Relaxed structures from a DFT study of gaseous Fe(CO)(NO)2; name: carbonyldinitrosyliron

They can include metastable forms and fragments. An ion may have rearranged or come apart. Learned potentials proposed many of the starting structures.

The neutral form of Fe(CO)(NO)2 (1 C, 1 Fe, 2 N and 3 O atoms, singlet), relaxed in ωB97X-D3(BJ):
7
pbc="F F F"
Fe -0.173 0.177 0.174
C 0.934 -0.961 -0.939
O 1.58 -1.624 -1.587
N 0.133 1.844 -0.258
O 0.369 2.947 -0.578
N -1.116 -0.835 1.244
O -1.728 -1.549 1.944

The cation of Fe(CO)(NO)2 (1 C, 1 Fe, 2 N and 3 O atoms, charge +1, doublet), relaxed in ωB97X-D3(BJ):
7
pbc="F F F"
Fe -0.023 -0.011 0.07
C 1.145 -1.22 -1.215
O 1.764 -1.844 -1.9
N 0.069 1.706 -0.187
O 0.004 2.842 -0.208
N -1.105 -0.635 1.305
O -1.855 -0.837 2.133

The anion of Fe(CO)(NO)2 (1 C, 1 Fe, 2 N and 3 O atoms, charge -1, doublet), relaxed in ωB97X-D3(BJ):
7
pbc="F F F"
Fe 0.032 -0.068 0.102
C -0.39 0.967 -1.378
O -0.657 1.614 -2.306
N -1.226 -0.142 1.306
O -2.055 -0.237 2.165
N 1.611 -0.801 0.046
O 2.685 -1.334 0.064
